Relaxed crystal structures

Sr3CaTiO6 (I4mm), relaxed in r2SCAN:
{"group": "I4mm", "cell": {"a": 3.794, "c": 22.439}, "sites": [["Ti", "2a", 0, 0, 0], ["Sr", "2a", 0, 0, 0.5846], ["Sr", "2a", 0, 0, 0.2], ["Sr", "2a", 0, 0, 0.4165], ["Ca", "2a", 0, 0, 0.8063], ["O", "4b", 0, 0.5, 0.0004], ["O", "2a", 0, 0, 0.0897], ["O", "2a", 0, 0, 0.701], ["O", "2a", 0, 0, 0.3078], ["O", "2a", 0, 0, 0.9096]]}

Sr3MgHfO6 (R-3c), relaxed in r2SCAN:
{"group": "R-3c", "cell": {"a": 9.917, "c": 11.198}, "sites": [["Mg", "6a", 0, 0, 0.25], ["Sr", "18e", 0.3558, 0, 0.25], ["Hf", "6b", 0, 0, 0], ["O", "36f", 0.0239, 0.1751, 0.3853]]}
